Relaxed structures from a DFT study of an O vacancy holding one H in amorphous In-Ga-Zn oxide (In:Ga:Zn = 3:1:1)

They can include metastable forms and reference structures, such as a clean host or a free molecule. Learned potentials proposed many of the starting structures, and made any amorphous part.

A periodic cell (Ga14HIn42O97Zn14, charge -1), relaxed in HSE06:
168
Lattice="12.9117 0 0 0 12.9117 0 0 0 12.9117" pbc="T T T"
O 2.474 5.453 0.041
O 7.916 2.858 0.053
O 10.629 3.095 0.194
O 12.239 5.88 0.302
O 10.208 7.995 0.308
In 12.136 1.769 0.444
O 2.197 8.291 0.501
O 10.942 12.787 0.621
O 4.944 9.048 0.73
O 9.073 5.715 0.824
O 8.032 12.465 0.785
In 6.092 11.225 0.861
Zn 8.67 9.104 1.007
In 3.672 6.894 1.138
O 3.826 11.557 1.094
O 0.814 0.671 1.186
O 12.215 9.645 1.215
In 3.947 0.762 1.447
In 0.905 5.12 1.438
In 12.788 11.709 1.396
In 7.028 1.538 1.48
Ga 7.239 6.244 1.532
O 2.994 2.697 1.723
In 9.23 3.756 1.662
In 10.951 6.504 1.778
Zn 0.783 8.456 1.762
O 5.437 6.543 2.153
O 5.785 0.11 2.278
O 9.439 10.294 2.348
In 9.579 12.487 2.333
O 8.945 1.722 2.523
O 5.852 3.074 2.538
O 7.694 7.864 2.459
H 1.27 10.941 2.467
O 0.245 6.85 2.634
O 10.774 4.642 2.692
O 7.771 4.899 2.764
O 2.847 5.705 2.785
In 5.546 8.621 2.84
Zn 2.918 11.129 2.83
O 6.439 10.49 2.905
In 4.029 3.966 3.049
Zn 11.165 9.651 3.005
In 1.45 1.931 3.12
O 11.476 11.832 3.135
O 2.891 0.208 3.245
O 3.557 9.314 3.2
O 12.214 1.799 3.276
O 0.791 4.053 3.275
O 10.413 7.658 3.484
Zn 8.158 10.218 3.814
Ga 6.706 4.039 4.017
Zn 6.241 12.233 3.957
In 11.769 3.703 4.18
In 1.353 5.961 4.316
In 8.422 7.21 4.325
O 8.29 12.183 4.263
Zn 9.107 2.084 4.414
O 3.136 2.71 4.54
In 12.111 0.162 4.665
O 5.08 4.594 4.797
In 0.23 9.84 4.828
O 7.252 2.462 4.885
O 5.494 8.278 5.021
O 12.222 5.761 5.133
Ga 11.269 7.297 5.121
O 1.121 0.878 5.187
In 3.485 8.882 5.216
In 3.3 0.696 5.306
O 9.927 3.605 5.34
O 7.425 5.629 5.256
O 1.762 7.713 5.39
O 8.248 9.099 5.388
O 5.038 12.494 5.389
O 10.334 0.927 5.489
O 2.185 10.54 5.472
Zn 5.611 6.394 5.691
O 11.409 8.879 6.011
O 12.459 11.525 5.993
O 9.702 6.93 6.083
O 12.412 3.036 6.188
In 9.121 12.352 6.191
In 3.546 3.954 6.303
O 1.662 4.951 6.281
Ga 6.987 2.123 6.635
In 8.947 5.003 6.635
Ga 0.85 1.954 6.666
O 3.935 6.108 6.696
Zn 6.6 9.026 6.797
Ga 9.659 8.953 6.811
Zn 10.546 2.461 6.975
O 2.632 2.097 7.087
In 12.63 4.999 7.061
O 7.584 0.388 7.219
O 5.312 1.709 7.256
Ga 2.377 10.634 7.308
O 9.858 10.848 7.26
In 2.189 7.054 7.395
In 5.438 12.416 7.436
O 3.346 9.029 7.487
O 3.224 12.269 7.537
O 7.896 3.376 7.564
O 6.077 7.217 7.611
O 10.826 4.384 7.847
In 11.907 10.805 7.842
O 0.201 6.804 7.933
O 5.934 10.483 7.927
O 8.328 8.909 8.12
O 4.591 4.129 8.167
O 0.367 1.313 8.339
O 10.054 1.195 8.389
Ga 4.811 5.981 8.432
O 0.965 10.217 8.377
O 8.709 5.705 8.626
In 2.31 0.765 8.819
O 11.064 8.986 8.753
Ga 5.081 2.544 8.909
In 7.435 7.323 9.178
In 8.11 0.725 9.322
Zn 7.414 4.249 9.314
O 3.336 6.854 9.265
Zn 4.055 8.743 9.374
Ga 10.158 4.742 9.53
O 5.944 12.805 9.527
In 11.664 1.023 9.73
In 12.249 7.494 9.686
O 12.012 11.815 9.672
O 6.13 5.687 9.807
In 9.489 9.766 9.839
O 3.766 1.784 9.887
O 6.69 2.468 9.908
In 6.368 10.77 10.026
O 8.343 11.556 10.182
O 5.85 8.757 10.326
O 11.211 3.316 10.431
O 2.258 12.381 10.442
In 0.834 10.64 10.451
O 0.738 6.091 10.585
O 10.899 6.11 10.571
O 8.619 8.049 10.696
O 2.66 9.272 10.769
O 8.806 4.368 10.861
O 9.367 1.107 11.037
In 4.472 0.24 11.154
O 12.677 8.895 11.199
In 2.341 7.115 11.323
O 12.818 1.06 11.472
In 12.407 4.685 11.558
Zn 5.427 5.6 11.608
Ga 9.457 2.841 11.708
O 10.271 10.396 11.734
O 5.055 11.214 11.686
Zn 6.256 2.735 11.861
In 9.17 6.506 11.872
O 4.736 3.883 11.979
O 4.351 7.135 12.003
Ga 1.422 0.189 12.072
In 9.381 12.198 12.119
Ga 6.022 8.376 12.223
O 2.947 1.167 12.434
Ga 11.421 9.203 12.503
O 1.144 11.284 12.52
In 2.849 3.336 12.601
O 6.925 6.707 12.598
In 3.237 10.066 12.663
O 5.586 1.106 12.756
O 7.289 9.738 12.751
O 0.69 3.433 12.857

A periodic cell (Ga14HIn42O97Zn14, charge +1), relaxed in r2SCAN:
168
Lattice="12.9117 0 0 0 12.9117 0 0 0 12.9117" pbc="T T T"
O 7.932 2.803 0.022
O 0.655 3.396 0.025
O 10.665 3.13 0.147
O 12.331 5.99 0.273
O 10.135 7.944 0.316
In 12.114 1.75 0.596
O 10.881 12.777 0.713
O 9.035 5.626 0.795
O 4.978 9.015 0.761
O 7.99 12.437 0.806
O 2.315 8.379 0.905
In 6.056 11.172 0.894
Zn 8.631 9.077 1.017
In 3.7 6.766 1.061
O 0.816 0.53 1.216
O 3.635 11.518 1.16
O 12.13 9.552 1.33
In 3.922 0.755 1.442
In 7.019 1.467 1.441
In 12.649 11.636 1.391
In 0.886 5.077 1.479
Ga 7.263 6.147 1.532
O 2.989 2.719 1.724
In 9.238 3.675 1.653
In 10.902 6.426 1.714
Zn 0.64 8.285 1.696
O 5.445 6.382 2.122
O 5.741 0.036 2.25
O 7.672 7.807 2.417
O 9.322 10.261 2.403
In 9.508 12.448 2.402
O 8.928 1.69 2.537
O 5.855 2.995 2.499
H 2.997 8.883 2.537
O 10.873 4.54 2.58
O 2.813 5.68 2.73
O 0.157 6.798 2.736
O 7.825 4.84 2.825
In 5.62 8.509 2.8
Zn 2.637 11.254 2.822
In 4.071 3.989 3.034
O 6.368 10.45 2.954
O 12.186 1.795 3.145
In 1.469 1.954 3.139
Zn 10.979 9.624 3.135
O 3.572 9.309 3.208
O 11.453 11.723 3.203
O 2.884 0.261 3.274
O 0.822 4.029 3.348
O 10.321 7.52 3.403
Zn 8.058 10.238 3.907
Ga 6.722 3.898 3.953
Zn 6.169 12.231 3.965
In 11.772 3.702 4.189
In 8.465 7.28 4.335
O 8.232 12.2 4.273
Zn 9.12 2.098 4.415
In 1.397 5.935 4.352
In 0.75 10.345 4.514
In 12.103 0.2 4.623
O 3.209 2.758 4.573
O 12.014 9.078 4.715
O 5.203 4.599 4.777
O 7.261 2.392 4.902
Ga 11.47 7.359 4.896
O 5.546 8.212 4.949
O 1.109 0.974 5.138
O 12.237 5.733 5.132
O 9.933 3.628 5.33
In 3.623 8.806 5.348
In 3.312 0.735 5.354
O 7.579 5.762 5.359
O 1.867 7.713 5.351
O 5.047 12.539 5.429
O 10.345 0.936 5.473
O 8.168 9.095 5.457
O 2.569 10.595 5.586
Zn 5.718 6.357 5.691
O 12.751 11.616 5.955
O 10.043 7.266 6.145
O 12.398 3.034 6.212
In 9.099 12.377 6.203
In 3.589 3.945 6.327
O 1.695 4.976 6.361
Ga 0.818 1.929 6.706
Ga 6.997 2.145 6.673
In 9.046 5.073 6.653
O 4.007 6.119 6.654
Zn 6.599 9.081 6.834
O 10.104 10.735 6.79
Ga 9.597 8.927 6.937
Zn 10.536 2.454 6.989
O 2.607 2.071 7.122
In 12.632 5.013 7.078
O 7.562 0.375 7.246
O 5.31 1.741 7.286
In 2.197 7.013 7.386
Ga 2.492 10.615 7.435
In 5.437 12.438 7.481
O 7.95 3.405 7.562
O 6.117 7.274 7.606
O 3.368 8.958 7.598
In 12.004 10.876 7.734
O 3.266 12.271 7.694
O 10.814 4.394 7.842
O 0.159 6.9 7.837
O 5.865 10.478 7.962
O 4.597 4.144 8.197
O 8.286 9.115 8.219
O 10.034 1.118 8.333
O 0.303 1.22 8.348
Ga 4.869 5.995 8.4
O 0.989 10.221 8.4
O 11.03 8.975 8.524
O 8.747 5.797 8.611
In 2.258 0.756 8.896
Ga 5.058 2.551 8.951
O 3.357 6.783 9.246
In 7.453 7.406 9.203
Zn 7.416 4.27 9.278
In 8.093 0.733 9.351
Ga 10.145 4.748 9.529
Zn 4.056 8.701 9.455
In 12.201 7.452 9.629
O 5.959 12.795 9.594
O 11.85 11.708 9.65
In 11.589 0.982 9.784
O 6.171 5.719 9.792
O 3.738 1.79 9.936
O 6.691 2.486 9.913
In 9.639 9.829 9.896
In 6.405 10.751 10.06
O 8.385 11.564 10.199
O 5.854 8.736 10.344
O 11.171 3.29 10.398
O 0.691 5.967 10.459
In 0.761 10.586 10.481
O 2.179 12.324 10.51
O 10.888 6.091 10.597
O 8.708 8.1 10.69
O 8.775 4.373 10.838
O 2.581 9.138 10.837
O 9.429 1.096 11.021
In 4.436 0.203 11.174
In 2.362 6.911 11.175
O 12.551 8.844 11.165
O 12.732 0.991 11.552
In 12.365 4.64 11.596
Zn 5.464 5.585 11.583
Ga 9.476 2.845 11.676
O 5.004 11.165 11.743
In 9.111 6.482 11.847
O 10.308 10.416 11.83
Zn 6.251 2.74 11.862
O 4.732 3.896 11.991
O 4.339 7.12 11.969
Ga 1.352 0.124 12.152
Ga 6.037 8.367 12.231
In 9.355 12.207 12.154
O 2.893 1.131 12.449
In 2.83 3.296 12.575
O 6.929 6.693 12.577
Ga 11.377 9.128 12.558
O 1.033 11.18 12.571
O 5.548 1.113 12.749
O 7.297 9.742 12.722
In 3.195 10.015 12.687
O 2.41 5.44 12.871

A periodic cell (Ga14HIn42O97Zn14, charge +1), relaxed in HSE06:
168
Lattice="12.9117 0 0 0 12.9117 0 0 0 12.9117" pbc="T T T"
O 7.905 2.816 0.026
O 10.625 3.1 0.163
O 12.286 5.933 0.286
O 10.165 7.942 0.317
In 12.105 1.757 0.497
O 5.017 9.077 0.749
O 10.876 12.781 0.684
O 9.03 5.642 0.818
O 8.007 12.434 0.784
In 6.102 11.152 0.875
O 2.357 8.411 0.978
In 3.676 6.756 1.085
Zn 8.657 9.051 1.05
O 3.555 11.546 1.112
O 0.768 0.585 1.227
O 12.152 9.576 1.319
In 3.928 0.762 1.42
In 7.016 1.442 1.409
In 12.629 11.672 1.379
In 0.872 5.072 1.465
Ga 7.252 6.163 1.557
O 2.957 2.708 1.72
In 9.217 3.675 1.653
In 10.898 6.413 1.731
Zn 0.662 8.323 1.745
O 5.433 6.462 2.121
O 5.739 12.908 2.196
O 9.337 10.275 2.409
In 9.511 12.46 2.38
O 8.901 1.683 2.53
O 5.777 2.901 2.497
O 7.683 7.802 2.461
H 3.028 8.926 2.516
O 10.808 4.55 2.626
O 2.821 5.647 2.738
O 0.181 6.781 2.71
O 7.741 4.772 2.775
In 5.618 8.527 2.813
Zn 2.606 11.287 2.78
O 6.375 10.448 2.946
In 4.027 3.949 3.049
In 1.411 1.925 3.093
Zn 11.008 9.643 3.109
O 2.887 0.297 3.243
O 12.152 1.806 3.215
O 3.585 9.338 3.212
O 11.444 11.767 3.191
O 0.8 4.018 3.315
O 10.344 7.533 3.404
Ga 6.671 3.809 3.901
Zn 8.06 10.252 3.894
Zn 6.143 12.232 3.942
In 11.765 3.71 4.194
In 1.398 5.903 4.338
O 8.219 12.207 4.258
Zn 9.124 2.086 4.413
In 8.509 7.335 4.373
In 0.742 10.449 4.515
In 12.074 0.224 4.645
O 3.188 2.784 4.595
O 12.094 9.084 4.641
O 5.216 4.581 4.751
O 7.265 2.372 4.903
Ga 11.504 7.392 4.889
O 5.515 8.219 4.965
O 1.111 0.962 5.125
O 12.248 5.752 5.125
In 3.315 0.774 5.301
O 9.937 3.614 5.343
In 3.591 8.806 5.328
O 7.62 5.826 5.368
O 1.91 7.636 5.355
O 5.02 12.556 5.418
O 10.315 0.918 5.502
O 8.165 9.133 5.469
O 2.524 10.558 5.625
Zn 5.723 6.343 5.668
O 12.697 11.638 5.972
O 10.089 7.34 6.137
O 12.414 3.038 6.216
In 9.072 12.343 6.171
In 3.589 3.937 6.343
O 1.692 4.951 6.363
Ga 0.844 1.935 6.687
Ga 7.009 2.12 6.672
In 9.021 5.034 6.651
O 4.026 6.068 6.666
Zn 6.577 9.055 6.833
O 10.096 10.751 6.83
Zn 10.549 2.455 6.993
Ga 9.596 8.951 6.955
O 2.637 2.023 7.096
In 12.628 5.024 7.063
O 7.588 0.363 7.251
O 5.333 1.715 7.288
In 2.22 6.976 7.38
Ga 2.487 10.572 7.469
In 5.422 12.431 7.471
O 7.928 3.4 7.554
O 6.106 7.257 7.624
O 3.365 8.923 7.607
O 10.82 4.416 7.835
In 11.998 10.891 7.767
O 3.288 12.199 7.765
O 0.194 6.875 7.866
O 5.893 10.49 7.946
O 4.598 4.111 8.204
O 8.288 9.078 8.237
O 0.346 1.257 8.346
O 10.047 1.173 8.385
Ga 4.875 5.962 8.406
O 0.974 10.209 8.424
O 8.742 5.773 8.599
O 11.027 9.001 8.565
In 2.274 0.723 8.882
Ga 5.071 2.519 8.947
In 7.45 7.37 9.196
Zn 7.425 4.255 9.289
O 3.368 6.758 9.253
In 8.104 0.717 9.352
Ga 10.159 4.759 9.527
Zn 4.063 8.674 9.466
In 12.22 7.475 9.628
O 11.917 11.767 9.645
O 5.971 12.793 9.582
In 11.63 1.009 9.758
O 6.169 5.703 9.802
O 3.75 1.752 9.916
O 6.693 2.479 9.916
In 9.588 9.773 9.92
In 6.398 10.758 10.035
O 8.382 11.54 10.197
O 11.191 3.319 10.412
O 5.858 8.75 10.361
O 0.702 6.009 10.486
In 0.757 10.605 10.494
O 2.194 12.319 10.519
O 10.895 6.117 10.577
O 8.675 8.049 10.7
O 8.794 4.38 10.841
O 2.596 9.135 10.87
O 9.392 1.095 11.037
In 4.441 0.196 11.172
In 2.386 6.91 11.176
O 12.567 8.856 11.166
O 12.759 1.015 11.518
In 12.385 4.668 11.568
Zn 5.458 5.605 11.597
Ga 9.448 2.841 11.683
O 5.048 11.186 11.749
O 10.315 10.407 11.803
Zn 6.223 2.752 11.857
In 9.134 6.47 11.868
O 4.705 3.914 11.999
O 4.329 7.131 12.007
Ga 1.363 0.131 12.135
In 9.363 12.194 12.132
Ga 6.074 8.377 12.242
O 2.889 1.146 12.441
In 2.82 3.302 12.588
O 6.926 6.693 12.603
Ga 11.394 9.139 12.555
O 0.965 11.231 12.563
O 5.532 1.127 12.738
O 7.345 9.725 12.74
In 3.246 9.993 12.691
O 0.656 3.411 12.898
O 2.396 5.454 12.888

A periodic cell (Ga14HIn42O97Zn14, charge +1), relaxed in r2SCAN:
168
Lattice="12.9117 0 0 0 12.9117 0 0 0 12.9117" pbc="T T T"
O 2.54 5.39 0.014
O 7.967 2.812 0.057
O 0.652 3.46 0.058
O 10.698 3.222 0.195
O 10.102 7.995 0.286
O 2.197 8.191 0.34
O 12.495 6.189 0.542
In 12.128 1.802 0.637
O 10.861 12.821 0.667
O 9.046 5.663 0.783
O 4.88 8.943 0.775
O 7.973 12.484 0.813
In 6.068 11.271 0.872
Zn 0.467 8.018 1.018
Zn 8.578 9.125 1.005
In 3.722 6.891 1.106
O 0.817 0.55 1.244
O 12.157 9.577 1.186
O 3.798 11.506 1.169
In 12.614 11.671 1.272
In 3.891 0.724 1.473
In 6.996 1.555 1.511
In 1.068 5.009 1.517
Ga 7.235 6.222 1.557
O 2.976 2.697 1.749
In 9.229 3.731 1.685
In 10.777 6.517 1.734
O 5.449 6.469 2.199
O 5.735 0.15 2.349
O 9.391 10.3 2.328
In 9.516 12.487 2.378
O 8.943 1.735 2.547
O 5.955 3.181 2.514
O 7.71 7.86 2.454
O 10.854 4.661 2.621
O 2.834 5.67 2.757
O 7.886 4.982 2.863
O 0.465 7.221 2.87
In 5.568 8.598 2.863
O 6.418 10.508 2.91
In 4.1 3.955 3.047
Zn 11.102 9.631 2.974
Zn 3.22 11.132 3.047
O 12.186 1.846 3.127
O 11.506 11.735 3.134
In 1.477 1.929 3.18
O 2.857 0.104 3.306
H 0.819 8.003 3.331
O 3.562 9.297 3.256
O 0.805 4.07 3.375
O 10.482 7.694 3.465
Zn 8.134 10.227 3.835
Zn 6.259 12.257 4.001
Ga 6.762 4.107 4.069
In 11.742 3.736 4.194
In 8.448 7.219 4.344
O 8.293 12.196 4.284
Zn 9.073 2.122 4.434
In 1.475 5.876 4.444
O 3.19 2.671 4.541
In 12.076 0.216 4.595
O 5.098 4.614 4.815
In 0.29 10.041 4.816
O 7.224 2.479 4.898
O 5.551 8.289 5.039
O 12.278 5.763 5.136
Ga 11.353 7.314 5.115
O 1.072 0.942 5.15
O 9.907 3.656 5.33
O 7.44 5.662 5.328
In 3.531 8.874 5.293
In 3.271 0.649 5.391
O 1.782 7.713 5.414
O 8.299 9.112 5.381
O 5.019 12.433 5.405
O 10.325 0.973 5.451
O 2.271 10.612 5.496
Zn 5.62 6.412 5.727
O 11.482 8.979 5.847
O 12.466 11.645 6.007
O 9.79 6.978 6.1
O 12.371 3.033 6.179
In 9.142 12.398 6.238
In 3.592 3.907 6.335
O 1.682 4.897 6.375
Ga 0.801 1.952 6.694
Ga 6.963 2.155 6.656
In 8.976 5.046 6.683
O 3.929 6.112 6.695
Ga 9.735 8.956 6.816
Zn 6.642 9.059 6.792
Zn 10.526 2.468 6.988
O 2.594 2.076 7.098
In 12.625 4.983 7.1
O 7.549 0.403 7.221
O 5.275 1.736 7.262
Ga 2.402 10.659 7.349
O 9.881 10.864 7.29
In 2.178 7.059 7.437
O 3.348 9.038 7.513
In 5.441 12.415 7.455
O 7.92 3.384 7.586
O 6.06 7.246 7.619
O 3.211 12.313 7.568
O 10.816 4.371 7.88
O 0.169 6.817 7.94
In 11.931 10.888 7.854
O 5.916 10.468 7.951
O 8.329 8.934 8.072
O 4.602 4.136 8.204
O 10.053 1.149 8.348
O 0.314 1.324 8.372
Ga 4.825 5.989 8.439
O 0.959 10.225 8.371
O 8.746 5.755 8.668
O 11.053 8.972 8.662
In 2.268 0.796 8.869
Ga 5.068 2.538 8.949
In 7.43 7.374 9.174
In 8.109 0.767 9.315
Zn 7.417 4.26 9.315
O 3.34 6.857 9.272
Zn 4.079 8.771 9.362
Ga 10.168 4.754 9.573
O 5.872 12.814 9.552
In 12.21 7.49 9.701
O 12 11.815 9.729
In 11.619 1.046 9.81
O 6.157 5.698 9.81
In 9.482 9.848 9.751
O 3.721 1.84 9.945
O 6.706 2.455 9.91
In 6.34 10.782 10.061
O 8.307 11.621 10.173
O 5.843 8.756 10.325
O 11.204 3.336 10.47
In 0.834 10.619 10.464
O 2.213 12.39 10.494
O 0.697 6.085 10.641
O 10.897 6.1 10.696
O 8.639 8.127 10.674
O 2.655 9.292 10.731
O 8.777 4.377 10.875
O 9.437 1.139 11.021
In 4.426 0.234 11.168
O 12.61 8.888 11.235
In 2.389 7.075 11.266
O 12.756 1.07 11.595
Zn 5.467 5.548 11.606
Ga 9.517 2.874 11.716
In 12.372 4.74 11.705
O 10.208 10.461 11.697
O 4.998 11.194 11.732
In 9.037 6.506 11.824
Zn 6.317 2.678 11.864
O 4.813 3.836 11.995
O 4.399 7.093 11.96
Ga 1.367 0.179 12.132
In 9.305 12.249 12.123
Ga 5.975 8.361 12.218
O 2.91 1.154 12.474
Ga 11.272 9.226 12.457
In 2.902 3.301 12.567
O 6.928 6.712 12.613
O 1.127 11.236 12.58
O 7.213 9.752 12.745
In 3.213 10.05 12.671
O 5.568 1.073 12.78

A periodic cell (Ga14HIn42O97Zn14, charge +1), relaxed in HSE06:
168
Lattice="12.9117 0 0 0 12.9117 0 0 0 12.9117" pbc="T T T"
O 0.65 3.477 0.025
O 2.548 5.381 0.02
O 7.953 2.818 0.064
O 10.673 3.187 0.217
O 10.128 7.993 0.291
O 2.209 8.188 0.347
In 12.133 1.807 0.555
O 12.5 6.177 0.566
O 10.855 12.825 0.633
O 9.06 5.672 0.79
O 4.881 8.966 0.762
O 7.979 12.476 0.802
In 6.074 11.254 0.869
Zn 0.483 8.028 1.049
Zn 8.599 9.112 1.029
In 3.717 6.88 1.101
O 3.781 11.518 1.141
O 0.779 0.577 1.231
O 12.172 9.601 1.169
In 12.59 11.699 1.255
In 3.895 0.731 1.462
In 6.99 1.547 1.501
In 1.076 4.992 1.503
Ga 7.226 6.231 1.562
O 2.952 2.685 1.749
In 9.215 3.725 1.681
In 10.782 6.499 1.746
O 5.437 6.522 2.19
O 5.734 0.125 2.315
O 9.413 10.305 2.341
In 9.518 12.492 2.358
O 8.924 1.723 2.546
O 5.893 3.115 2.537
O 7.713 7.847 2.479
O 10.804 4.657 2.656
O 7.815 4.921 2.8
O 2.833 5.65 2.75
O 0.464 7.226 2.884
In 5.552 8.607 2.866
O 6.414 10.498 2.906
Zn 11.137 9.637 2.966
Zn 3.215 11.147 3.012
In 4.065 3.928 3.063
O 11.494 11.804 3.111
In 1.454 1.924 3.182
O 12.2 1.855 3.198
O 2.853 0.122 3.287
O 3.568 9.325 3.261
O 0.789 4.085 3.354
H 0.733 8.017 3.379
O 10.477 7.681 3.464
Zn 8.135 10.229 3.823
Zn 6.247 12.26 3.987
Ga 6.731 4.076 4.052
In 11.745 3.742 4.201
O 8.282 12.19 4.277
Zn 9.081 2.117 4.435
In 1.469 5.871 4.429
In 8.445 7.236 4.36
O 3.152 2.678 4.544
In 12.068 0.225 4.617
O 5.083 4.597 4.811
In 0.247 10.059 4.822
O 7.235 2.482 4.907
O 5.516 8.283 5.038
O 12.279 5.773 5.142
Ga 11.333 7.311 5.116
O 1.081 0.92 5.166
O 9.923 3.645 5.344
O 7.445 5.654 5.289
In 3.505 8.88 5.28
In 3.271 0.669 5.369
O 1.822 7.665 5.42
O 8.286 9.117 5.385
O 5.012 12.468 5.402
O 10.311 0.957 5.473
O 2.225 10.578 5.513
Zn 5.618 6.403 5.717
O 11.458 8.954 5.889
O 12.431 11.645 6.018
O 9.768 6.963 6.086
O 12.393 3.039 6.189
In 9.124 12.376 6.213
In 3.588 3.91 6.346
O 1.685 4.888 6.356
Ga 0.824 1.957 6.691
Ga 6.981 2.149 6.661
In 8.973 5.037 6.668
O 3.944 6.083 6.718
Zn 6.626 9.05 6.802
Ga 9.721 8.972 6.809
Zn 10.542 2.478 6.995
O 2.619 2.063 7.086
In 12.635 4.993 7.091
O 7.577 0.405 7.233
O 5.302 1.723 7.269
O 9.877 10.871 7.276
In 2.202 7.043 7.434
Ga 2.39 10.643 7.355
O 3.341 9.029 7.514
In 5.435 12.422 7.452
O 7.921 3.393 7.576
O 6.071 7.235 7.621
O 3.216 12.287 7.576
O 10.839 4.391 7.885
O 5.929 10.487 7.939
In 11.918 10.882 7.868
O 0.21 6.794 7.972
O 8.341 8.924 8.082
O 4.607 4.117 8.21
O 10.074 1.197 8.393
O 0.355 1.34 8.376
Ga 4.834 5.972 8.445
O 0.951 10.239 8.387
O 8.755 5.741 8.654
O 11.055 8.994 8.7
In 2.291 0.777 8.859
Ga 5.083 2.522 8.947
In 7.446 7.35 9.159
In 8.129 0.761 9.317
Zn 7.436 4.252 9.316
O 3.354 6.851 9.276
Zn 4.081 8.761 9.367
O 5.873 12.81 9.545
Ga 10.188 4.767 9.575
In 12.226 7.511 9.698
O 12.02 11.834 9.717
In 11.655 1.046 9.787
O 6.169 5.694 9.805
In 9.464 9.819 9.773
O 3.737 1.811 9.931
O 6.719 2.446 9.904
In 6.336 10.793 10.044
O 8.305 11.607 10.169
O 5.847 8.776 10.334
O 11.223 3.371 10.5
In 0.834 10.632 10.469
O 2.224 12.389 10.492
O 0.71 6.132 10.667
O 10.91 6.124 10.687
O 8.624 8.095 10.673
O 2.66 9.298 10.747
O 8.795 4.388 10.876
O 9.408 1.142 11.034
In 4.437 0.233 11.171
O 12.61 8.91 11.226
In 2.406 7.093 11.271
O 12.778 1.075 11.56
Zn 5.471 5.557 11.599
Ga 9.511 2.877 11.718
In 12.397 4.779 11.688
O 10.196 10.455 11.697
O 5.025 11.21 11.735
In 9.054 6.506 11.839
Zn 6.311 2.683 11.858
O 4.802 3.842 11.979
O 4.402 7.095 11.97
Ga 1.379 0.18 12.117
In 9.301 12.246 12.112
Ga 5.989 8.367 12.224
O 2.91 1.163 12.469
Ga 11.281 9.235 12.454
In 2.913 3.302 12.577
O 6.932 6.711 12.625
O 1.109 11.26 12.575
In 3.23 10.045 12.667
O 5.554 1.091 12.779
O 7.225 9.737 12.777
